Relaxed structures from a DFT study of Re on Zr's site in free-standing monolayer ZrNCl (β)

They can include metastable forms and reference structures, such as a clean host or a free molecule. Learned potentials proposed many of the starting structures, and made any amorphous part.

A slab (Cl54N54ReZr53, charge +1, net moment 2 μB), relaxed in rev-vdW-DF2:
162
Lattice="16.242 9.3773 0 -16.242 9.3773 0 0 0 22" pbc="T T F"
Cl -3.612 2.085 7.887
Cl 0 2.078 7.864
Cl 3.612 2.085 7.888
Cl -9.027 5.212 7.914
Cl -5.411 5.207 7.914
Cl -1.803 5.196 7.911
Cl 1.802 5.196 7.911
Cl 5.412 5.207 7.915
Cl 9.027 5.212 7.914
Cl -14.443 8.338 7.865
Cl -10.841 8.34 7.911
Cl -7.221 8.336 7.915
Cl -3.608 8.333 7.915
Cl 0 8.331 7.914
Cl 3.608 8.333 7.915
Cl 7.221 8.336 7.915
Cl 10.841 8.34 7.911
Cl 14.443 8.339 7.864
Cl -9.027 11.46 7.915
Cl -5.412 11.463 7.915
Cl -1.804 11.464 7.914
Cl 1.804 11.465 7.914
Cl 5.412 11.464 7.915
Cl 9.026 11.46 7.914
Cl -3.599 14.596 7.911
Cl 0 14.584 7.887
Cl 3.599 14.596 7.911
Zr -1.813 1.047 9.635
Zr 1.812 1.046 9.636
Zr 0 16.662 9.635
Zr -7.219 4.168 9.712
Zr -3.61 4.168 9.71
Zr 0 4.167 9.695
Zr 3.61 4.168 9.71
Zr 7.219 4.168 9.712
Zr -12.634 7.294 9.695
Zr -9.023 7.293 9.711
Zr -5.414 7.293 9.714
Zr -1.805 7.294 9.711
Zr 1.805 7.294 9.711
Zr 5.414 7.294 9.714
Zr 9.022 7.293 9.711
Zr 12.633 7.294 9.695
Zr -10.827 10.42 9.71
Zr -7.219 10.419 9.714
Zr -3.61 10.419 9.714
Zr 0 10.419 9.712
Zr 3.609 10.419 9.714
Zr 7.219 10.419 9.714
Zr 10.827 10.42 9.71
Zr -5.415 13.544 9.711
Zr -1.805 13.544 9.71
Zr 1.805 13.544 9.71
Zr 5.415 13.545 9.711
N 0 0 10.119
N -5.408 3.122 10.165
N -1.803 3.096 10.158
N 1.802 3.096 10.159
N 5.408 3.122 10.165
N -3.607 6.246 10.168
N 0 6.239 10.163
N 3.607 6.246 10.168
N -10.839 6.258 10.163
N -7.22 6.251 10.169
N 7.22 6.251 10.169
N 10.839 6.258 10.163
N -12.66 9.391 10.159
N -9.03 9.378 10.168
N -5.414 9.377 10.171
N -1.804 9.377 10.169
N 1.804 9.377 10.169
N 5.414 9.377 10.171
N 9.029 9.378 10.168
N 12.66 9.39 10.158
N -7.219 12.504 10.169
N -3.606 12.508 10.168
N 0 12.51 10.165
N 3.606 12.508 10.168
N 7.219 12.504 10.168
N -1.78 15.646 10.158
N 1.78 15.646 10.159
N -1.68 0.97 11.848
N 1.68 0.97 11.849
N 0 16.814 11.848
N -7.21 4.163 11.882
N -3.589 4.155 11.878
N 0 4.156 11.866
N 3.589 4.156 11.879
N 7.21 4.163 11.882
N -12.643 7.3 11.867
N -9.026 7.29 11.882
N -5.41 7.29 11.885
N -1.8 7.293 11.881
N 1.801 7.293 11.882
N 5.41 7.29 11.885
N 9.026 7.29 11.881
N 12.643 7.3 11.866
N -10.849 10.408 11.879
N -7.224 10.417 11.885
N -3.609 10.425 11.885
N 0 10.429 11.882
N 3.609 10.425 11.885
N 7.224 10.417 11.884
N 10.849 10.407 11.878
N -5.416 13.549 11.882
N 5.416 13.549 11.881
N -1.804 13.569 11.878
N 1.804 13.569 11.878
Re 0 0 12.176
Zr -5.404 3.12 12.333
Zr -1.781 3.113 12.321
Zr 1.78 3.113 12.321
Zr 5.404 3.12 12.334
Zr -10.825 6.25 12.335
Zr -7.215 6.249 12.339
Zr -3.604 6.247 12.337
Zr 3.604 6.247 12.337
Zr 7.215 6.249 12.339
Zr 10.824 6.25 12.335
Zr 0 6.256 12.335
Zr -12.656 9.363 12.321
Zr -9.03 9.375 12.338
Zr -5.414 9.377 12.341
Zr -1.804 9.382 12.339
Zr 1.804 9.382 12.339
Zr 5.414 9.377 12.34
Zr 9.03 9.375 12.337
Zr 12.656 9.363 12.321
Zr -7.223 12.501 12.339
Zr -3.608 12.51 12.337
Zr 0 12.514 12.333
Zr 3.608 12.51 12.337
Zr 7.223 12.501 12.339
Zr -1.806 15.656 12.321
Zr 1.806 15.656 12.321
Cl 0 2.021 14.085
Cl -3.556 2.054 14.099
Cl 3.556 2.052 14.1
Cl -9.022 5.209 14.135
Cl -5.399 5.196 14.134
Cl -1.789 5.187 14.126
Cl 1.788 5.187 14.127
Cl 5.399 5.196 14.134
Cl 9.022 5.209 14.135
Cl -10.856 8.333 14.127
Cl -7.223 8.332 14.136
Cl -3.604 8.333 14.136
Cl 0 8.337 14.135
Cl 3.604 8.333 14.136
Cl 7.223 8.332 14.136
Cl 10.856 8.332 14.126
Cl -14.493 8.369 14.084
Cl 14.493 8.368 14.084
Cl -9.043 11.455 14.134
Cl -5.414 11.467 14.136
Cl -1.801 11.482 14.134
Cl 1.8 11.481 14.134
Cl 5.415 11.467 14.136
Cl 9.043 11.454 14.134
Cl -3.598 14.613 14.126
Cl -0.001 14.648 14.099
Cl 3.598 14.613 14.126

A slab (Cl54N54ReZr53, net moment 3 μB), relaxed in rev-vdW-DF2:
162
Lattice="16.242 9.3773 0 -16.242 9.3773 0 0 0 22" pbc="T T F"
Cl -3.617 2.089 7.877
Cl 0.001 2.082 7.855
Cl -9.023 5.21 7.906
Cl -5.41 5.21 7.907
Cl -1.801 5.207 7.904
Cl 1.805 5.198 7.906
Cl 5.408 5.203 7.913
Cl 9.021 5.207 7.91
Cl -14.435 8.334 7.855
Cl -10.837 8.339 7.909
Cl -7.22 8.338 7.912
Cl -3.608 8.339 7.909
Cl 0.002 8.338 7.909
Cl 3.607 8.332 7.913
Cl 7.216 8.332 7.909
Cl 10.833 8.334 7.903
Cl 14.44 8.336 7.855
Cl -12.631 11.46 7.887
Cl -9.029 11.459 7.912
Cl -5.413 11.465 7.912
Cl -1.803 11.469 7.912
Cl 1.804 11.467 7.911
Cl 5.412 11.46 7.911
Cl 9.026 11.458 7.908
Cl -3.599 14.592 7.905
Cl 0.003 14.585 7.886
Cl 3.603 14.592 7.908
Zr -1.829 1.057 9.628
Zr -14.426 10.421 9.64
Zr 0.005 16.658 9.638
Zr -7.218 4.168 9.715
Zr -3.609 4.168 9.713
Zr 0.004 4.172 9.7
Zr 3.605 4.166 9.721
Zr -12.63 7.293 9.703
Zr -9.02 7.29 9.717
Zr -5.41 7.296 9.718
Zr -1.805 7.3 9.715
Zr 1.804 7.295 9.717
Zr 5.413 7.292 9.721
Zr 9.018 7.291 9.715
Zr -10.829 10.416 9.722
Zr -7.221 10.42 9.721
Zr -3.609 10.421 9.721
Zr 0.002 10.425 9.719
Zr 3.608 10.421 9.721
Zr 7.219 10.415 9.718
Zr 10.828 10.419 9.713
Zr -9.028 13.54 9.72
Zr -5.415 13.544 9.717
Zr -1.805 13.55 9.719
Zr 1.807 13.547 9.721
Zr 5.419 13.543 9.716
Zr -3.611 16.666 9.699
N -0.008 0.003 10.086
N -1.795 3.111 10.143
N 12.653 9.377 10.142
N -5.412 3.124 10.159
N 1.799 3.087 10.159
N 5.402 3.121 10.168
N -3.604 6.247 10.164
N -0.004 6.25 10.16
N 3.608 6.245 10.168
N 7.215 6.244 10.168
N -10.833 6.254 10.161
N -7.213 6.253 10.166
N 10.828 6.255 10.16
N -12.656 9.387 10.161
N -9.028 9.374 10.169
N -5.416 9.381 10.17
N -1.801 9.385 10.168
N 1.804 9.376 10.169
N 5.41 9.377 10.17
N 9.03 9.376 10.164
N -7.219 12.505 10.169
N -3.604 12.508 10.168
N -0.003 12.514 10.167
N 3.61 12.51 10.168
N 7.222 12.497 10.165
N 1.788 15.643 10.158
N -1.775 15.654 10.156
N -1.691 0.977 11.834
N -7.205 4.159 11.883
N -3.588 4.165 11.879
N -0.004 4.161 11.867
N 3.589 4.151 11.886
N 7.208 4.164 11.889
N -12.624 7.287 11.87
N -9.018 7.293 11.885
N -5.412 7.292 11.888
N -1.798 7.296 11.884
N 1.802 7.301 11.886
N 5.405 7.286 11.89
N 9.025 7.286 11.884
N 12.639 7.301 11.867
N -14.562 10.345 11.857
N -10.856 10.404 11.888
N -7.222 10.414 11.891
N -3.607 10.431 11.89
N -0.002 10.432 11.888
N 3.612 10.423 11.89
N 7.223 10.418 11.887
N 10.841 10.404 11.878
N -5.422 13.545 11.886
N 5.417 13.541 11.885
N -1.801 13.569 11.884
N 1.806 13.576 11.887
N 0.002 16.813 11.854
Re -0.009 0.003 12.117
Zr -5.398 3.117 12.325
Zr -1.787 3.105 12.313
Zr 1.773 3.112 12.323
Zr -10.816 6.245 12.333
Zr -7.213 6.246 12.335
Zr 3.599 6.244 12.337
Zr 7.213 6.248 12.338
Zr 10.827 6.25 12.33
Zr -3.603 6.251 12.333
Zr 0.001 6.255 12.331
Zr -12.662 9.351 12.329
Zr -9.032 9.375 12.338
Zr -5.412 9.378 12.339
Zr -1.804 9.384 12.337
Zr 1.804 9.386 12.338
Zr 5.415 9.375 12.339
Zr 9.028 9.371 12.333
Zr 12.66 9.373 12.312
Zr -10.841 12.493 12.335
Zr -7.226 12.5 12.339
Zr -3.608 12.516 12.336
Zr 0.003 12.52 12.334
Zr 3.608 12.511 12.337
Zr 7.227 12.501 12.335
Zr -1.806 15.662 12.321
Zr 1.811 15.666 12.328
Cl -3.56 2.055 14.11
Cl -0.003 2.051 14.098
Cl 3.553 2.053 14.108
Cl -9.015 5.205 14.144
Cl -5.397 5.196 14.138
Cl -1.792 5.191 14.128
Cl 1.788 5.193 14.135
Cl 5.397 5.195 14.143
Cl 9.021 5.209 14.142
Cl -14.406 8.317 14.14
Cl -10.837 8.328 14.135
Cl -7.219 8.331 14.143
Cl -3.603 8.336 14.145
Cl 0 8.339 14.142
Cl 3.604 8.334 14.144
Cl 7.222 8.33 14.145
Cl 10.853 8.334 14.128
Cl 14.477 8.361 14.089
Cl -9.042 11.454 14.145
Cl -5.415 11.467 14.145
Cl -1.8 11.483 14.142
Cl 1.802 11.482 14.145
Cl 5.418 11.463 14.143
Cl 9.044 11.453 14.138
Cl -3.601 14.612 14.134
Cl 3.611 14.598 14.134
Cl -0.001 14.65 14.109

A slab (Cl54N54ReZr53, charge -1, net moment 4 μB), relaxed in rev-vdW-DF2:
162
Lattice="16.242 9.3773 0 -16.242 9.3773 0 0 0 22" pbc="T T F"
Cl 0 2.095 7.845
Cl -14.428 8.33 7.845
Cl 14.428 8.33 7.845
Cl -3.615 2.086 7.88
Cl 3.614 2.086 7.88
Cl -9.015 5.205 7.903
Cl -5.407 5.206 7.907
Cl -1.805 5.209 7.901
Cl 1.805 5.21 7.901
Cl 5.407 5.206 7.907
Cl 9.015 5.205 7.903
Cl -10.828 8.335 7.901
Cl -7.217 8.334 7.908
Cl -3.609 8.338 7.908
Cl 0 8.345 7.903
Cl 3.609 8.338 7.908
Cl 7.217 8.334 7.908
Cl 10.828 8.336 7.901
Cl -9.03 11.456 7.907
Cl -5.416 11.46 7.908
Cl -1.805 11.47 7.907
Cl 1.806 11.47 7.907
Cl 5.416 11.46 7.908
Cl 9.03 11.456 7.907
Cl -3.609 14.587 7.901
Cl 0 14.581 7.88
Cl 3.609 14.587 7.901
Zr -1.829 1.056 9.637
Zr 1.829 1.056 9.637
Zr 0 16.642 9.637
Zr -7.211 4.164 9.725
Zr -3.603 4.167 9.728
Zr 0 4.177 9.707
Zr 3.603 4.167 9.728
Zr 7.211 4.163 9.726
Zr -12.625 7.289 9.707
Zr -9.016 7.289 9.723
Zr -5.41 7.293 9.728
Zr -1.805 7.302 9.723
Zr 1.804 7.302 9.723
Zr 5.41 7.292 9.728
Zr 9.016 7.289 9.723
Zr 12.625 7.289 9.707
Zr -10.832 10.414 9.728
Zr -7.222 10.416 9.728
Zr -3.611 10.424 9.728
Zr 0 10.428 9.725
Zr 3.611 10.424 9.728
Zr 7.222 10.416 9.728
Zr 10.832 10.414 9.728
Zr -5.422 13.541 9.723
Zr 5.422 13.541 9.723
Zr -1.807 13.551 9.728
Zr 1.807 13.551 9.728
N 0 0 10.037
N -1.794 3.106 10.149
N 1.794 3.106 10.149
N -12.655 9.378 10.15
N 12.655 9.378 10.15
N -1.793 15.648 10.149
N 1.793 15.648 10.149
N -5.405 3.121 10.166
N 5.405 3.121 10.166
N -10.82 6.247 10.159
N -7.211 6.247 10.168
N -3.604 6.248 10.168
N 3.604 6.248 10.168
N 7.211 6.247 10.168
N 10.82 6.247 10.158
N 0 6.261 10.158
N -9.029 9.374 10.168
N -5.414 9.377 10.172
N -1.805 9.386 10.168
N 1.805 9.386 10.168
N 5.414 9.377 10.172
N 9.029 9.374 10.168
N -7.227 12.499 10.168
N -3.609 12.51 10.168
N 0 12.513 10.166
N 3.609 12.51 10.168
N 7.227 12.499 10.168
N -1.693 0.977 11.849
N 1.693 0.977 11.849
N 0 16.799 11.849
N -7.204 4.159 11.893
N -3.586 4.158 11.891
N 0 4.18 11.87
N 3.586 4.158 11.891
N 7.204 4.159 11.893
N -12.622 7.287 11.87
N -9.015 7.287 11.89
N -5.407 7.291 11.896
N -1.804 7.304 11.89
N 1.804 7.304 11.89
N 5.407 7.291 11.896
N 9.015 7.287 11.89
N 12.622 7.287 11.87
N -10.848 10.404 11.891
N -7.225 10.415 11.896
N -3.61 10.427 11.896
N 0 10.436 11.892
N 3.61 10.427 11.896
N 7.225 10.415 11.896
N 10.848 10.404 11.891
N -5.424 13.541 11.89
N 5.424 13.541 11.89
N -1.808 13.57 11.891
N 1.808 13.57 11.891
Re 0 0 12.037
Zr -5.394 3.114 12.332
Zr -1.77 3.105 12.324
Zr 1.77 3.105 12.324
Zr 5.394 3.114 12.332
Zr -10.82 6.247 12.33
Zr -7.21 6.245 12.338
Zr -3.598 6.246 12.337
Zr 3.598 6.246 12.337
Zr 7.21 6.245 12.338
Zr 10.82 6.247 12.33
Zr 0 6.261 12.329
Zr -12.668 9.358 12.324
Zr -9.034 9.37 12.337
Zr -5.414 9.377 12.341
Zr -1.803 9.388 12.338
Zr 1.803 9.388 12.338
Zr 5.414 9.377 12.341
Zr 9.034 9.37 12.337
Zr 12.668 9.358 12.324
Zr -7.229 12.499 12.338
Zr -3.61 12.515 12.337
Zr 0 12.526 12.332
Zr 3.61 12.515 12.337
Zr 7.229 12.499 12.338
Zr -1.804 15.669 12.324
Zr 1.804 15.669 12.324
Cl -3.559 2.055 14.121
Cl 0 2.126 14.139
Cl 3.559 2.055 14.121
Cl -1.794 5.208 14.14
Cl 1.794 5.207 14.141
Cl -14.402 8.314 14.139
Cl -10.835 8.328 14.141
Cl 10.835 8.328 14.141
Cl 14.402 8.315 14.139
Cl -3.612 14.596 14.141
Cl 0 14.645 14.121
Cl 3.612 14.597 14.141
Cl -9.015 5.205 14.153
Cl -5.397 5.197 14.153
Cl 5.397 5.197 14.153
Cl 9.015 5.205 14.153
Cl -7.218 8.33 14.155
Cl -3.605 8.339 14.155
Cl 0 8.346 14.153
Cl 3.605 8.338 14.155
Cl 7.219 8.33 14.155
Cl -9.043 11.453 14.153
Cl -5.419 11.464 14.155
Cl -1.802 11.483 14.153
Cl 1.802 11.483 14.153
Cl 5.419 11.464 14.155
Cl 9.043 11.453 14.153

A slab (Cl54N54ReZr53, charge -2, net moment 3 μB), relaxed in r2SCAN+rVV10:
162
Lattice="16.2167 9.3627 0 -16.2167 9.3627 0 0 0 22" pbc="T T F"
Cl 0.003 2.089 7.84
Cl -14.402 8.315 7.84
Cl -1.809 17.678 7.84
Cl -3.608 2.083 7.877
Cl -8.996 5.194 7.895
Cl -5.395 5.196 7.903
Cl -1.8 5.206 7.894
Cl 1.806 5.208 7.889
Cl 5.4 5.199 7.899
Cl -10.803 8.319 7.892
Cl -7.201 8.318 7.901
Cl -3.602 8.325 7.899
Cl 0.002 8.336 7.895
Cl 3.608 8.327 7.9
Cl 7.206 8.32 7.899
Cl 10.808 8.319 7.894
Cl -12.604 11.446 7.873
Cl -9.012 11.436 7.896
Cl -5.407 11.438 7.9
Cl 1.807 11.45 7.897
Cl 5.413 11.44 7.902
Cl 9.019 11.437 7.903
Cl -1.802 11.45 7.899
Cl -7.217 14.556 7.895
Cl -3.607 14.558 7.889
Cl 0.002 14.556 7.875
Cl 3.611 14.56 7.892
Zr -1.83 1.057 9.649
Zr -14.386 10.416 9.643
Zr 0.004 16.613 9.644
Zr -7.197 4.155 9.73
Zr -3.591 4.153 9.734
Zr 0.007 4.175 9.709
Zr 3.597 4.16 9.728
Zr -12.606 7.278 9.709
Zr -8.999 7.273 9.724
Zr -5.395 7.279 9.731
Zr -1.801 7.292 9.724
Zr 1.804 7.29 9.723
Zr 5.404 7.281 9.729
Zr 9.001 7.277 9.724
Zr -10.811 10.398 9.728
Zr -7.21 10.397 9.729
Zr -3.603 10.405 9.729
Zr 0.004 10.413 9.726
Zr 3.607 10.409 9.729
Zr 7.216 10.396 9.731
Zr 10.824 10.396 9.734
Zr -9.015 13.515 9.726
Zr -5.411 13.519 9.724
Zr -1.805 13.531 9.729
Zr 1.807 13.527 9.729
Zr 5.419 13.52 9.724
Zr -3.612 16.632 9.71
N -0.005 0.003 10.028
N -1.775 3.111 10.143
N 1.792 3.101 10.141
N 12.635 9.345 10.144
N -12.621 9.362 10.141
N -1.79 15.623 10.142
N 1.798 15.612 10.142
N -5.399 3.117 10.165
N 5.396 3.118 10.161
N -10.802 6.237 10.155
N -7.192 6.238 10.167
N -3.594 6.232 10.167
N 3.604 6.241 10.164
N 7.199 6.231 10.166
N 10.793 6.234 10.155
N -0.002 6.262 10.155
N -9.011 9.352 10.165
N -5.407 9.362 10.171
N -1.796 9.376 10.166
N 1.805 9.369 10.165
N 5.405 9.365 10.171
N 9.022 9.359 10.167
N -7.211 12.478 10.165
N -3.603 12.484 10.165
N -0.002 12.493 10.162
N 3.612 12.491 10.165
N 7.218 12.473 10.167
N 1.712 1 11.845
N -0.011 16.744 11.846
N -1.685 0.972 11.851
N -7.185 4.149 11.892
N -3.575 4.156 11.89
N -0.001 4.178 11.868
N 3.591 4.151 11.886
N 7.196 4.155 11.889
N -12.593 7.271 11.868
N -8.997 7.279 11.888
N -5.4 7.276 11.895
N -1.795 7.292 11.888
N 1.805 7.3 11.887
N 5.397 7.276 11.893
N 9.004 7.272 11.888
N 12.597 7.275 11.869
N -10.831 10.385 11.885
N -7.208 10.393 11.893
N -3.603 10.413 11.894
N -0.001 10.416 11.89
N 3.612 10.409 11.894
N 7.216 10.401 11.895
N 10.83 10.381 11.89
N -5.419 13.513 11.887
N -1.799 13.541 11.887
N 5.415 13.515 11.888
N 1.807 13.551 11.886
Re -16.195 9.351 12.013
Zr -5.374 3.103 12.326
Zr -1.762 3.087 12.317
Zr 1.768 3.102 12.318
Zr -10.8 6.236 12.324
Zr -7.197 6.231 12.333
Zr -3.588 6.235 12.333
Zr 0.005 6.25 12.324
Zr 3.592 6.234 12.33
Zr 7.2 6.235 12.332
Zr -12.653 9.343 12.312
Zr 12.662 9.346 12.318
Zr -9.02 9.356 12.331
Zr -5.401 9.36 12.336
Zr -1.8 9.372 12.333
Zr 1.803 9.376 12.332
Zr 5.41 9.361 12.336
Zr 9.023 9.353 12.333
Zr -10.829 12.469 12.324
Zr -7.218 12.476 12.332
Zr -3.603 12.498 12.331
Zr 0.004 12.507 12.325
Zr 3.604 12.496 12.331
Zr 7.222 12.48 12.334
Zr -5.41 15.597 12.324
Zr -1.803 15.644 12.319
Zr 1.798 15.65 12.313
Cl -3.552 2.051 14.129
Cl -1.791 5.206 14.143
Cl 1.8 5.209 14.146
Cl -14.388 8.307 14.137
Cl -10.814 8.313 14.143
Cl 10.811 8.311 14.143
Cl -12.653 11.417 14.123
Cl -3.612 14.561 14.146
Cl 0.003 14.613 14.124
Cl 3.61 14.572 14.143
Cl 0.006 2.156 14.155
Cl -8.997 5.195 14.159
Cl -5.386 5.187 14.156
Cl 5.392 5.189 14.154
Cl -7.204 8.315 14.158
Cl -3.597 8.327 14.16
Cl 0.004 8.335 14.155
Cl 3.603 8.327 14.158
Cl 7.207 8.315 14.16
Cl -9.026 11.433 14.157
Cl -5.41 11.442 14.158
Cl 5.413 11.445 14.158
Cl 9.031 11.433 14.156
Cl -1.797 11.462 14.155
Cl 1.803 11.463 14.157
Cl -7.217 14.555 14.156
Cl -1.867 17.64 14.158

A slab (Cl54N54ReZr53, charge -2, net moment 1 μB), relaxed in rev-vdW-DF2:
162
Lattice="16.242 9.3773 0 -16.242 9.3773 0 0 0 22" pbc="T T F"
Cl 0 2.099 7.847
Cl -1.807 5.251 7.844
Cl -14.404 8.316 7.844
Cl 10.791 8.317 7.844
Cl 14.425 8.328 7.848
Cl 0.003 8.368 7.848
Cl -7.245 14.568 7.848
Cl -3.65 2.107 7.856
Cl -8.992 5.192 7.854
Cl -5.407 5.218 7.86
Cl 1.809 5.218 7.856
Cl 5.397 5.197 7.859
Cl -10.798 8.312 7.856
Cl -7.203 8.332 7.856
Cl 3.608 8.338 7.855
Cl 7.201 8.323 7.854
Cl -3.607 8.356 7.854
Cl -12.626 11.446 7.853
Cl 5.425 11.449 7.856
Cl -9.023 11.453 7.855
Cl -5.417 11.461 7.855
Cl -1.802 11.482 7.859
Cl 1.812 11.465 7.856
Cl 9.02 11.451 7.86
Cl -3.615 14.579 7.856
Cl 0.016 14.589 7.854
Cl 3.644 14.573 7.857
Zr -14.428 10.372 9.641
Zr 0.046 16.687 9.642
Zr -1.907 1.101 9.722
Zr 3.583 4.148 9.696
Zr -7.2 4.157 9.69
Zr -3.603 4.187 9.692
Zr 0.008 4.179 9.674
Zr -12.617 7.284 9.702
Zr -9.002 7.28 9.682
Zr -5.402 7.299 9.684
Zr -1.799 7.315 9.673
Zr 1.802 7.306 9.677
Zr 5.4 7.28 9.681
Zr 9.008 7.279 9.673
Zr -10.817 10.405 9.69
Zr -7.217 10.415 9.683
Zr -3.605 10.438 9.681
Zr 0.002 10.445 9.683
Zr 3.614 10.42 9.683
Zr 7.22 10.406 9.684
Zr 10.815 10.404 9.692
Zr -9.045 13.531 9.683
Zr -5.426 13.541 9.678
Zr 1.822 13.543 9.69
Zr 5.437 13.533 9.682
Zr -1.801 13.578 9.697
Zr -3.615 16.659 9.674
N -0.114 0.067 10.046
N -5.406 3.121 10.134
N 1.794 3.096 10.124
N 5.395 3.118 10.133
N -1.796 3.199 10.112
N -10.783 6.226 10.123
N -7.194 6.243 10.13
N 3.597 6.247 10.126
N 7.198 6.234 10.123
N 10.795 6.234 10.112
N -3.6 6.273 10.127
N -0.001 6.289 10.112
N 12.574 9.334 10.112
N -12.579 9.361 10.113
N -9.005 9.361 10.129
N -5.406 9.385 10.128
N -1.8 9.404 10.123
N 1.803 9.394 10.125
N 5.411 9.367 10.128
N 9.009 9.359 10.127
N -7.234 12.496 10.125
N -3.612 12.517 10.126
N -0.003 12.524 10.133
N 3.632 12.495 10.129
N 7.239 12.486 10.13
N 1.847 15.59 10.113
N -1.785 15.653 10.125
N -1.957 1.13 11.823
N 0.009 4.224 11.829
N -1.805 7.324 11.844
N 1.809 7.314 11.847
N 8.997 7.278 11.844
Re -15.67 9.047 11.838
N -5.43 13.532 11.847
N -3.654 16.635 11.829
N 1.86 1.093 11.863
N -7.209 4.162 11.861
N -3.616 4.191 11.864
N 3.598 4.168 11.864
N -12.524 7.231 11.864
N -8.986 7.289 11.858
N -5.405 7.304 11.856
N 5.405 7.286 11.852
N -10.817 10.4 11.857
N -7.213 10.417 11.855
N -3.608 10.43 11.852
N 0.005 10.441 11.853
N 3.614 10.416 11.855
N 7.214 10.406 11.856
N 10.804 10.414 11.864
N -9.039 13.53 11.853
N 1.827 13.545 11.858
N 5.436 13.515 11.858
N -1.81 13.554 11.865
N -0.018 16.597 11.864
Zr -5.393 3.114 12.305
Zr -1.793 3.103 12.322
Zr 1.762 3.146 12.332
Zr -10.767 6.216 12.31
Zr -7.194 6.245 12.306
Zr 3.597 6.246 12.299
Zr 7.204 6.236 12.298
Zr 10.811 6.246 12.29
Zr -3.596 6.258 12.306
Zr -0.003 6.269 12.29
Zr -12.649 9.303 12.3
Zr -9.021 9.372 12.302
Zr -5.408 9.384 12.302
Zr -1.799 9.398 12.298
Zr 1.803 9.39 12.299
Zr 5.412 9.369 12.302
Zr 9.025 9.363 12.306
Zr 12.658 9.379 12.322
Zr -10.851 12.479 12.303
Zr -7.23 12.498 12.299
Zr -3.611 12.516 12.299
Zr 0.01 12.535 12.303
Zr 3.615 12.504 12.302
Zr 7.237 12.485 12.306
Zr -1.844 15.656 12.332
Zr 1.861 15.681 12.301
Cl -0.007 2.289 14.139
Cl -8.995 5.193 14.14
Cl -5.414 5.226 14.132
Cl 5.409 5.205 14.123
Cl -1.812 5.278 14.121
Cl 1.815 5.261 14.124
Cl 14.255 8.24 14.14
Cl -10.809 8.321 14.13
Cl -7.205 8.338 14.129
Cl 3.61 8.34 14.124
Cl 7.201 8.321 14.124
Cl 10.764 8.307 14.121
Cl -14.485 8.363 14.115
Cl -3.605 8.358 14.124
Cl 0.003 8.361 14.12
Cl -12.622 11.448 14.126
Cl 5.418 11.448 14.129
Cl -9.019 11.454 14.127
Cl -5.418 11.458 14.124
Cl -1.804 11.468 14.123
Cl 1.813 11.461 14.127
Cl 9.01 11.453 14.132
Cl -7.24 14.572 14.12
Cl -3.649 14.552 14.124
Cl 0.017 14.584 14.127
Cl 3.632 14.578 14.13
Cl -3.653 2.109 14.156
